Relaxed structures from a DFT study of interstitial O near the interface of amorphous HfO2 on amorphous InGaZn4O7

They can include metastable forms and reference structures, such as a clean host or a free molecule. Learned potentials proposed many of the starting structures, and made any amorphous part.

A periodic cell (Ga11Hf40In11O158Zn44), relaxed in HSE06:
264
Lattice="11 0 0 0 11 0 0 0 26.5684" pbc="T T T"
O 4.39 8.59 0.121
O 2.939 6.46 0.649
O 10.944 7.101 0.551
In 1.483 2.509 0.832
O 6.763 8.943 0.922
O 9.71 9.483 0.891
Zn 0.147 10.782 1.046
Zn 7.338 7.082 1.103
O 6.164 5.528 1.317
Zn 5.913 1.761 1.415
O 1.28 4.461 1.45
Zn 2.855 8.352 1.43
O 1.863 9.956 1.441
O 5.165 10.952 1.509
In 7.975 10.481 1.577
O 10.873 1.574 2.012
Zn 4.422 6.027 1.965
Zn 3.32 0.051 2.137
Zn 10.167 7.908 2.18
O 7.83 1.407 2.283
O 2.636 1.855 2.446
Zn 5.518 9.131 2.507
O 5.426 3.187 2.596
O 8.897 4.104 2.674
Zn 6.919 4.35 2.695
Ga 9.308 2.345 2.753
O 8.429 7.224 2.78
O 4.206 7.795 2.877
Zn 1.488 5.163 3.188
O 3.469 5.388 3.582
O 7.035 9.938 3.577
Zn 0.994 1.827 3.697
In 3.747 3.191 3.715
O 0.121 6.494 3.656
O 10.251 9.16 3.925
O 3.976 10.579 4.001
In 9.046 5.684 4.108
Zn 5.771 0.204 4.411
O 1.732 3.505 4.405
Zn 8.204 8.65 4.406
O 9.955 1.869 4.493
O 7.098 4.865 4.617
Ga 3.587 7.012 4.609
O 2.18 8.361 4.587
Zn 10.125 10.937 4.719
Ga 0.402 7.942 4.769
O 5.017 2.061 5.04
O 1.272 0.302 5.085
Ga 2.735 10.034 5.167
Zn 6.37 3.35 5.484
O 8.279 7.186 5.66
O 5.037 7.374 5.695
O 10.035 4.947 5.843
Zn 1.033 4.665 5.859
Zn 9.558 3.047 6.086
O 2.372 6.074 6.131
Zn 6.518 6.138 6.058
O 8.89 10.428 6.118
O 5.996 10.837 6.407
Ga 1.193 1.348 6.634
O 0.09 7.936 6.58
O 7.763 2.418 6.743
Zn 4.681 1.323 6.785
Zn 5.308 8.954 6.8
O 0.464 2.99 6.901
O 5.352 4.486 6.873
O 3.281 9.521 6.891
Ga 7.67 0.508 6.95
In 9.458 6.56 7.301
O 2.856 1.141 7.395
Zn 3.702 5.322 7.379
Zn 10.178 9.58 7.35
Zn 1.978 7.699 7.504
O 0.116 0.306 7.704
O 7.612 5.549 7.961
In 6.566 3.69 8.432
O 5.238 2.042 8.528
O 6.204 8.354 8.46
Ga 2.675 10.501 8.493
O 3.436 6.865 8.631
Zn 0.625 3.892 8.688
O 10.666 5.573 8.7
O 9.354 8.411 8.724
O 7.684 0.271 8.763
O 2.582 4.159 8.895
O 1.474 9.133 8.852
Zn 3.324 2.388 9.225
Ga 0.264 0.95 9.43
Zn 4.467 8.322 9.534
Zn 5.765 0.531 9.609
In 6.759 6.513 9.582
O 4.196 10.284 9.647
O 2.062 0.832 9.829
O 10.668 2.61 9.799
In 7.726 9.382 9.842
O 5.349 4.984 10.037
In 10.91 8.956 10.24
In 3.268 5.595 10.342
Zn 8.259 1.399 10.448
O 7.362 3.17 10.412
Ga 10.312 5.948 10.439
O 10.13 10.912 10.37
O 8.473 6.113 10.844
O 0.581 7.154 10.964
O 6.429 8.027 10.973
O 6.93 0.028 11.124
O 4.065 2.188 11.075
O 3.767 7.477 11.274
Zn 5.564 3.448 11.376
O 9.054 8.899 11.494
In 3.384 0.061 11.576
Zn 8.478 4.294 11.628
O 10.509 4.59 11.695
Zn 10.784 2.644 11.754
O 1.65 9.943 12.003
Zn 2.075 8.056 12.095
O 2.505 4.838 12.167
Zn 9.495 10.666 12.239
O 9.107 1.641 12.304
Zn 2.774 2.819 12.418
Ga 5.208 8.025 12.4
Zn 8.238 7.431 12.464
O 4.786 9.806 12.71
O 1.066 1.952 12.973
Zn 0.646 5.462 13.04
Zn 6.452 10.827 12.997
O 5.202 4.068 13.228
O 3.755 1.026 13.482
O 6.503 7.124 13.469
O 8.229 4.137 13.553
O 1.322 7.192 13.654
Zn 1.094 10.902 13.726
O 6.588 1.654 13.841
Ga 8.31 2.316 13.883
Zn 3.572 5.125 13.865
O 9.434 6.701 13.889
O 3.973 7.511 13.879
O 10.241 10.033 13.891
Zn 6.565 5.174 13.952
Zn 10.662 8.139 14.234
O 7.274 9.622 14.324
O 2.974 3.255 14.431
O 10.972 4.333 14.634
Zn 4.048 10.39 14.637
Hf 4.848 2.299 14.707
Hf 1.149 2.732 15.001
O 4.537 8.228 15.004
O 2.226 9.741 14.95
O 9.357 1.57 15.203
Hf 9.313 5.297 15.358
Hf 2.422 7.692 15.405
Hf 8.829 10.386 15.416
Hf 6.675 7.884 15.544
O 1.034 0.88 15.585
O 2.967 5.761 15.63
O 7.304 5.917 15.629
O 4.795 0.742 16.038
O 5.071 3.813 16.091
O 0.543 7.818 16.064
O 8.206 3.792 16.233
O 8.535 8.388 16.177
O 7.585 0.487 16.583
O 10.342 9.987 16.625
O 1.806 3.311 16.842
Hf 1.364 10.318 16.912
O 5.864 9.13 16.956
O 5.449 6.566 17.059
Hf 8.75 2.12 17.245
O 9.795 6.026 17.183
O 2.824 8.722 17.222
Hf 3.352 4.625 17.255
Hf 6.591 4.745 17.391
Hf 10.153 8.027 17.518
Hf 5.871 0.087 17.677
O 1.972 0.738 18.107
O 10.24 3.517 18.087
Hf 4.479 7.931 18.145
O 10.154 1.027 18.303
O 7.252 2.863 18.344
Hf 0.892 2.316 18.542
O 3.02 6.24 18.45
O 4.908 4.26 18.557
O 0.374 9.386 18.651
O 7.665 5.828 18.794
O 8.765 8.659 18.937
O 4.72 9.889 18.935
O 7.476 0.264 19.043
O 5.098 1.486 19.225
O 2.327 3.811 19.218
Hf 9.541 5.111 19.221
O 0.298 6.857 19.338
Hf 9.343 10.604 19.591
O 5.603 7.455 19.834
Hf 4.191 3.216 20.127
Hf 1.831 5.673 20.15
Hf 7.197 1.976 20.333
Hf 7.648 7.669 20.291
O 8.642 3.627 20.4
Hf 1.063 8.769 20.405
O 0.624 1.992 20.534
O 2.393 10.304 20.591
Hf 4.353 10.952 20.554
O 10.937 4.668 20.744
O 2.691 7.549 20.769
O 8.976 1.12 20.854
O 8.978 6.399 20.954
O 5.896 3.396 21.135
O 10.863 10.328 21.062
O 3.335 1.645 21.192
O 3.548 4.952 21.239
O 8.342 9.507 21.297
O 6.147 0.506 21.44
Hf 10.005 2.73 21.587
Hf 4.69 7.361 21.684
Hf 1.579 0.715 21.863
O 4.715 9.426 21.886
O 10.956 7.955 22.072
O 6.709 7.965 22.16
O 1.384 5.879 22.357
Hf 10.2 5.889 22.501
O 5.758 5.867 22.642
O 7.845 2.516 22.683
Hf 6.598 10.018 22.708
O 1.702 3.175 22.936
Hf 9.893 9.84 22.865
O 10.828 1.131 22.956
Hf 6.535 4.051 22.993
O 1.587 9.706 23.019
O 10.288 3.928 23.211
Hf 2.913 4.604 23.17
O 3.59 7.277 23.388
Hf 1.562 7.681 23.442
O 8.271 5.465 23.46
O 4.611 3.457 23.638
O 8.282 10.857 23.568
O 2.373 0.948 23.794
O 8.852 8.232 23.779
Hf 7.107 7.064 24.099
O 5.727 0.58 24.24
Hf 0.516 2.439 24.502
O 10.97 6.713 24.484
O 6.075 8.88 24.498
Hf 7.749 1.478 24.654
O 10.759 9.678 24.771
Hf 4.063 1.847 24.857
Zn 9.126 4.113 24.909
O 2.457 5.654 24.858
O 7.17 3.547 24.981
Hf 1.832 10.403 25.017
O 9.531 2.078 25.122
O 5.6 6.096 25.254
O 2.138 8.383 25.271
Hf 3.905 7.131 25.474
O 2.39 2.901 25.56
Hf 9.853 8.084 25.647
O 10.98 4.092 25.733
O 3.664 10.999 25.764
O 8.189 6.995 25.911
O 0.821 0.878 26.05
Hf 5.559 10.156 26.065
O 7.279 0.36 26.316
Zn 5.894 4.377 26.269
O 5.09 2.583 26.383
Hf 1.081 5.633 26.39

A periodic cell (Ga11Hf40In11O158Zn44, charge -1, net moment 1 μB), relaxed in HSE06:
264
Lattice="11 0 0 0 11 0 0 0 26.5684" pbc="T T T"
O 4.385 8.593 0.104
O 2.933 6.465 0.632
O 10.949 7.113 0.56
In 1.514 2.521 0.81
O 6.753 8.942 0.93
O 9.705 9.491 0.913
Zn 0.138 10.798 1.037
Zn 7.34 7.085 1.112
O 6.164 5.53 1.328
Zn 5.916 1.763 1.411
O 1.293 4.468 1.422
Zn 2.849 8.357 1.417
O 1.854 9.961 1.427
O 5.175 10.951 1.517
In 7.965 10.48 1.59
O 10.884 1.591 1.997
Zn 4.418 6.036 1.954
Zn 3.322 0.048 2.115
Zn 10.16 7.915 2.192
O 7.835 1.408 2.287
O 2.649 1.857 2.425
Zn 5.513 9.13 2.525
O 5.443 3.174 2.614
O 8.9 4.105 2.682
Zn 6.923 4.349 2.705
Ga 9.315 2.344 2.753
O 8.425 7.227 2.788
O 4.191 7.796 2.868
Zn 1.486 5.158 3.17
O 3.471 5.379 3.559
O 7.032 9.937 3.588
Zn 0.997 1.817 3.68
In 3.751 3.189 3.712
O 0.12 6.486 3.653
O 10.253 9.154 3.935
O 3.974 10.574 3.984
In 9.035 5.691 4.118
Zn 5.764 0.208 4.413
O 1.728 3.498 4.381
O 9.96 1.856 4.489
Zn 8.212 8.677 4.453
O 7.093 4.858 4.626
Ga 3.572 6.997 4.61
O 2.175 8.363 4.581
Ga 0.402 7.931 4.771
Zn 10.134 10.927 4.75
O 5.007 2.051 5.044
O 1.276 0.304 5.079
Ga 2.738 10.033 5.159
Zn 6.376 3.331 5.491
O 8.27 7.185 5.671
O 5.036 7.371 5.679
Zn 1.01 4.663 5.832
O 10.018 4.945 5.844
Zn 9.55 3.041 6.084
O 2.367 6.056 6.068
Zn 6.507 6.127 6.072
O 8.894 10.382 6.132
O 6 10.825 6.404
Ga 1.187 1.357 6.626
O 0.089 7.919 6.58
O 7.767 2.39 6.726
Zn 4.685 1.312 6.793
Zn 5.31 8.944 6.797
O 0.461 3 6.882
O 5.336 4.468 6.858
O 3.289 9.532 6.88
Ga 7.679 0.483 6.957
Zn 3.674 5.298 7.342
In 9.436 6.569 7.325
O 2.848 1.148 7.387
Zn 10.209 9.569 7.415
Zn 1.939 7.698 7.499
O 0.072 0.347 7.686
O 7.576 5.562 7.965
O 5.24 2.03 8.529
In 6.529 3.707 8.451
O 6.187 8.352 8.481
Ga 2.668 10.514 8.48
O 3.392 6.854 8.552
Zn 0.617 3.886 8.678
O 10.654 5.56 8.69
O 7.685 0.25 8.77
O 9.372 8.393 8.76
O 1.422 9.177 8.801
O 2.579 4.144 8.853
Zn 3.321 2.381 9.231
Ga 0.244 0.954 9.424
Zn 4.436 8.332 9.462
Zn 5.773 0.51 9.613
In 6.743 6.523 9.614
O 4.184 10.299 9.621
O 2.043 0.83 9.826
O 10.664 2.617 9.801
In 7.767 9.365 9.884
O 5.33 4.975 10.017
In 3.229 5.608 10.295
O 7.354 3.166 10.412
Ga 10.322 5.958 10.433
In 0.007 8.989 10.356
O 10.122 10.919 10.381
Zn 8.258 1.397 10.455
O 8.485 6.108 10.832
O 0.647 7.115 10.924
O 6.492 8.005 11.045
O 6.942 0.015 11.136
O 4.066 2.16 11.068
O 3.79 7.504 11.118
Zn 5.554 3.438 11.379
O 9.112 8.898 11.532
In 3.369 0.031 11.577
Zn 8.477 4.298 11.625
O 10.499 4.587 11.689
Zn 10.791 2.648 11.762
O 1.622 9.864 11.944
O 2.469 4.806 12.094
Zn 2.16 7.973 12.147
O 9.106 1.649 12.308
Zn 9.48 10.678 12.274
Zn 2.777 2.821 12.401
Ga 5.142 7.956 12.438
Zn 8.205 7.442 12.457
O 4.758 9.768 12.665
O 1.077 1.914 12.963
Zn 0.643 5.461 13.028
Zn 6.422 10.795 13
O 5.207 4.049 13.219
O 3.765 1.015 13.487
O 8.206 4.136 13.548
O 6.498 7.129 13.498
O 3.816 7.194 13.613
O 1.257 7.191 13.675
Zn 1.087 10.911 13.703
O 6.574 1.643 13.836
Zn 3.571 5.196 13.802
Ga 8.29 2.312 13.882
O 9.427 6.703 13.868
O 10.241 10.055 13.933
Zn 6.535 5.191 13.957
Zn 10.65 8.143 14.284
O 2.978 3.295 14.39
O 7.272 9.651 14.354
O 10.962 4.3 14.607
Hf 4.841 2.315 14.7
Zn 4.094 10.382 14.652
O 2.23 9.784 14.881
Hf 1.171 2.735 15
O 9.339 1.583 15.206
O 4.62 8.449 15.156
Hf 9.294 5.286 15.3
Hf 2.573 7.725 15.288
Hf 8.836 10.389 15.459
O 1.009 0.893 15.6
O 7.295 5.932 15.633
Hf 6.665 7.909 15.555
O 2.898 5.779 15.689
O 4.816 0.764 16.055
O 5.061 3.829 16.096
O 0.644 7.996 16.074
O 8.182 3.803 16.224
O 8.58 8.385 16.15
O 7.601 0.504 16.627
O 1.846 3.288 16.841
O 10.303 10.041 16.754
Hf 1.363 10.252 16.851
O 9.825 6.023 17.089
O 5.423 6.56 17.053
O 6.014 9.123 17.105
Hf 8.761 2.15 17.234
O 2.905 8.73 17.151
Hf 3.346 4.663 17.267
Hf 6.592 4.763 17.376
Hf 10.214 7.992 17.501
Hf 5.874 0.1 17.694
O 1.931 0.677 18.104
O 10.265 3.533 18.064
Hf 4.493 7.956 18.132
O 7.259 2.868 18.345
O 10.123 1.064 18.358
Hf 0.903 2.283 18.521
O 3.028 6.265 18.528
O 4.921 4.293 18.567
O 0.541 9.241 18.634
O 7.707 5.866 18.76
O 4.667 9.926 18.945
O 8.848 8.649 18.96
O 7.44 0.251 19.094
O 5.111 1.515 19.248
O 2.32 3.819 19.219
Hf 9.591 5.132 19.184
O 0.208 6.682 19.247
Hf 9.303 10.622 19.593
O 5.604 7.461 19.842
Hf 4.197 3.25 20.121
Hf 1.807 5.669 20.153
Hf 7.196 2.005 20.334
Hf 7.662 7.659 20.259
O 8.644 3.634 20.397
O 0.615 2.006 20.525
Hf 1.105 8.857 20.455
Hf 4.373 10.989 20.575
O 2.41 10.358 20.668
O 10.915 4.655 20.783
O 8.956 1.131 20.882
O 2.641 7.546 20.854
O 8.953 6.384 20.968
O 10.84 10.354 21.042
O 5.899 3.424 21.145
O 3.347 1.691 21.19
O 3.517 4.923 21.282
O 8.331 9.517 21.303
O 6.153 0.534 21.477
Hf 9.996 2.749 21.576
Hf 4.702 7.365 21.691
Hf 1.586 0.802 21.888
O 4.749 9.429 21.872
O 10.954 7.927 22.046
O 6.728 7.947 22.154
O 1.367 5.832 22.384
Hf 10.179 5.888 22.499
O 7.833 2.535 22.711
O 5.746 5.877 22.667
Hf 6.644 9.999 22.674
O 1.641 3.064 22.887
Hf 9.934 9.852 22.88
O 10.819 1.112 22.993
Hf 6.509 4.057 23.01
O 1.465 9.697 23.019
O 10.265 3.919 23.233
Hf 2.844 4.512 23.177
O 3.613 7.355 23.403
Hf 1.575 7.654 23.415
O 8.262 5.467 23.484
O 4.585 3.447 23.64
O 8.296 10.861 23.574
O 2.466 0.876 23.773
O 8.871 8.238 23.781
Hf 7.112 7.078 24.106
O 5.718 0.613 24.279
Hf 0.44 2.456 24.523
O 10.978 6.73 24.491
O 6.108 8.907 24.491
Hf 7.734 1.474 24.648
O 2.455 5.665 24.824
O 10.73 9.725 24.826
Hf 4.067 1.829 24.868
Zn 9.084 4.138 24.924
O 7.136 3.544 25.002
Hf 1.819 10.399 25.012
O 9.498 2.095 25.173
O 5.607 6.112 25.269
O 2.12 8.387 25.256
O 2.35 2.933 25.486
Hf 3.904 7.133 25.46
O 10.944 4.127 25.735
Hf 9.858 8.097 25.654
O 3.65 0.006 25.81
O 8.192 7.009 25.92
O 0.828 0.902 26.043
Hf 5.557 10.161 26.069
O 7.272 0.368 26.329
Zn 5.872 4.384 26.285
O 5.03 2.61 26.421
Hf 1.075 5.655 26.369

A periodic cell (Ga11Hf40In11O158Zn44, charge -2), relaxed in HSE06:
264
Lattice="11 0 0 0 11 0 0 0 26.5684" pbc="T T T"
O 4.403 8.585 0.103
O 10.953 7.101 0.545
O 2.945 6.465 0.638
In 1.48 2.511 0.825
O 6.766 8.934 0.919
O 9.716 9.477 0.898
Zn 0.148 10.779 1.033
Zn 7.349 7.074 1.085
O 6.17 5.519 1.317
Zn 5.92 1.75 1.401
O 1.283 4.467 1.434
Zn 2.863 8.349 1.409
O 1.865 9.948 1.434
O 5.17 10.94 1.501
In 7.977 10.47 1.574
O 10.873 1.573 2.009
Zn 4.425 6.029 1.952
Zn 3.326 0.043 2.122
Zn 10.161 7.897 2.176
O 7.834 1.393 2.283
O 2.638 1.845 2.435
Zn 5.521 9.122 2.5
O 5.437 3.159 2.607
O 8.892 4.09 2.692
Zn 6.912 4.34 2.703
Ga 9.307 2.33 2.765
O 8.425 7.214 2.775
O 4.201 7.79 2.874
Zn 1.49 5.158 3.176
O 3.478 5.37 3.556
O 7.032 9.93 3.581
Zn 0.993 1.806 3.69
In 3.747 3.178 3.711
O 0.116 6.483 3.653
O 10.245 9.149 3.934
O 3.97 10.572 3.993
In 9.024 5.685 4.12
Zn 5.765 0.192 4.42
O 1.723 3.491 4.382
Zn 8.209 8.665 4.441
O 9.952 1.843 4.499
O 7.079 4.851 4.626
Ga 3.569 6.99 4.611
O 2.172 8.361 4.585
Ga 0.396 7.928 4.771
Zn 10.124 10.914 4.771
O 5.004 2.04 5.046
O 1.27 0.296 5.088
Ga 2.735 10.028 5.168
Zn 6.373 3.321 5.5
O 8.26 7.179 5.664
O 5.029 7.368 5.688
Zn 0.992 4.659 5.827
O 10.001 4.94 5.846
O 2.355 6.044 6.044
Zn 9.539 3.034 6.091
Zn 6.495 6.117 6.081
O 8.892 10.37 6.155
O 5.997 10.818 6.412
Ga 1.179 1.355 6.633
O 0.08 7.914 6.58
O 7.761 2.379 6.724
Zn 4.676 1.308 6.798
Zn 5.304 8.94 6.805
O 0.452 2.999 6.879
O 5.313 4.455 6.851
O 3.284 9.535 6.892
Ga 7.677 0.475 6.974
Zn 3.647 5.282 7.335
In 9.411 6.577 7.337
O 2.837 1.145 7.396
Zn 1.908 7.696 7.502
Zn 10.214 9.563 7.456
O 0.053 0.357 7.687
O 7.538 5.577 7.965
O 5.229 2.023 8.534
In 6.489 3.723 8.468
O 3.354 6.846 8.525
O 6.169 8.357 8.504
Ga 2.653 10.517 8.497
Zn 0.604 3.885 8.679
O 10.634 5.554 8.688
O 7.675 0.247 8.789
O 2.568 4.132 8.842
O 9.35 8.372 8.762
O 1.39 9.188 8.796
Zn 3.307 2.373 9.253
Ga 0.229 0.954 9.429
Zn 4.406 8.331 9.431
Zn 5.752 0.503 9.625
In 6.718 6.531 9.638
O 4.163 10.298 9.641
O 2.025 0.826 9.84
O 10.653 2.618 9.8
In 7.775 9.356 9.91
O 5.303 4.975 10.005
In 3.186 5.616 10.288
O 7.329 3.182 10.417
Ga 10.309 5.963 10.433
In 0.057 8.992 10.43
O 10.125 10.899 10.378
Zn 8.213 1.412 10.464
O 8.471 6.108 10.824
O 0.668 7.086 10.918
O 6.918 0.006 11.149
O 4.069 2.134 11.078
O 3.806 7.502 11.061
O 6.511 7.992 11.103
Zn 5.534 3.447 11.39
O 9.121 8.892 11.549
In 3.367 0 11.625
Zn 8.455 4.316 11.645
O 10.473 4.589 11.691
Zn 10.788 2.659 11.763
O 1.621 9.82 11.958
O 2.423 4.769 12.056
Zn 2.2 7.919 12.224
O 9.088 1.669 12.288
Zn 9.466 10.699 12.256
Zn 2.771 2.809 12.401
Zn 8.145 7.451 12.471
Ga 5.076 7.909 12.475
O 4.727 9.725 12.738
O 1.068 1.91 12.961
Zn 0.606 5.477 13.032
Zn 6.374 10.796 13.008
O 5.189 4.058 13.214
O 3.766 0.986 13.515
O 3.676 7.168 13.532
O 8.182 4.156 13.563
O 6.424 7.127 13.556
O 1.176 7.19 13.721
Zn 1.087 10.914 13.732
O 6.571 1.655 13.822
Zn 3.538 5.218 13.768
O 9.385 6.702 13.849
Ga 8.285 2.335 13.878
O 10.22 10.083 13.911
Zn 6.501 5.185 14.013
Zn 10.593 8.161 14.295
O 2.974 3.301 14.382
O 7.196 9.663 14.376
O 10.944 4.319 14.62
Hf 4.836 2.306 14.702
Zn 4.137 10.318 14.764
O 2.233 9.794 14.911
Hf 1.163 2.757 14.999
O 9.364 1.618 15.178
Hf 9.292 5.33 15.327
Hf 2.575 7.737 15.296
Hf 8.797 10.423 15.413
O 1.017 0.916 15.596
Hf 6.604 7.929 15.591
O 4.577 8.479 15.575
O 2.908 5.791 15.697
O 7.304 5.955 15.654
O 4.853 0.773 16.071
O 5.099 3.831 16.081
O 0.613 8.041 16.084
O 8.601 8.386 16.07
O 8.213 3.832 16.241
O 7.613 0.582 16.578
O 10.253 10.1 16.692
O 1.848 3.313 16.836
Hf 1.322 10.28 16.866
O 9.833 6.059 17.145
O 5.452 6.52 17.091
Hf 8.79 2.171 17.236
Hf 3.365 4.68 17.27
O 2.727 8.736 17.294
O 6.265 9.155 17.265
Hf 6.596 4.768 17.383
Hf 10.146 8.063 17.451
Hf 5.948 0.133 17.706
Hf 4.52 8.09 17.947
O 1.949 0.703 18.094
O 10.29 3.568 18.084
O 10.164 1.097 18.343
O 7.297 2.884 18.362
Hf 0.934 2.308 18.519
O 3.014 6.241 18.51
O 4.936 4.263 18.567
O 0.31 9.419 18.666
O 7.701 5.876 18.799
O 8.788 8.665 18.927
O 4.63 9.987 18.853
O 7.522 0.29 19.065
O 2.354 3.795 19.234
Hf 9.59 5.146 19.208
O 5.15 1.518 19.259
O 0.307 6.85 19.353
Hf 9.389 10.609 19.563
O 5.57 7.526 19.775
Hf 4.222 3.222 20.119
Hf 1.86 5.68 20.136
Hf 7.632 7.644 20.199
Hf 7.237 1.992 20.343
O 8.671 3.649 20.414
Hf 1.06 8.767 20.374
O 0.665 1.992 20.529
Hf 4.36 10.956 20.536
O 2.402 10.297 20.596
O 10.954 4.672 20.745
O 9.015 1.127 20.867
O 2.646 7.549 20.868
O 8.986 6.416 20.952
O 5.92 3.407 21.147
O 10.884 10.33 21.064
O 3.359 1.639 21.196
O 3.579 4.972 21.246
O 8.36 9.518 21.295
O 6.169 0.497 21.432
Hf 10.052 2.739 21.558
Hf 4.7 7.349 21.62
Hf 1.599 0.711 21.856
O 4.734 9.418 21.854
O 6.725 7.947 22.11
O 10.971 7.959 22.061
O 1.383 5.854 22.378
Hf 10.21 5.894 22.481
O 5.78 5.867 22.626
Hf 6.637 9.99 22.648
O 7.835 2.501 22.695
Hf 9.9 9.838 22.842
O 1.717 3.166 22.93
O 10.848 1.13 22.956
Hf 6.542 4.05 22.998
O 1.594 9.717 23.024
O 10.3 3.92 23.204
Hf 2.923 4.602 23.158
O 3.631 7.269 23.377
Hf 1.608 7.682 23.387
O 8.284 5.452 23.464
O 4.62 3.458 23.646
O 8.287 10.838 23.574
O 2.387 0.947 23.799
O 8.872 8.21 23.753
Hf 7.115 7.063 24.059
O 5.726 0.601 24.259
Hf 0.521 2.439 24.489
O 0.005 6.722 24.478
O 6.1 8.884 24.473
Hf 7.756 1.469 24.634
O 10.754 9.688 24.774
Hf 4.068 1.843 24.856
Zn 9.132 4.107 24.892
O 2.493 5.638 24.86
O 7.177 3.538 24.992
Hf 1.831 10.396 25.008
O 9.537 2.075 25.12
O 5.621 6.094 25.243
O 2.155 8.376 25.24
Hf 3.921 7.125 25.451
O 2.386 2.899 25.558
Hf 9.871 8.073 25.62
O 10.982 4.098 25.725
O 3.668 10.991 25.766
O 8.196 7.003 25.894
Hf 5.569 10.154 26.04
O 0.825 0.876 26.051
O 7.282 0.358 26.318
Zn 5.899 4.375 26.261
O 5.073 2.593 26.398
Hf 1.09 5.639 26.365
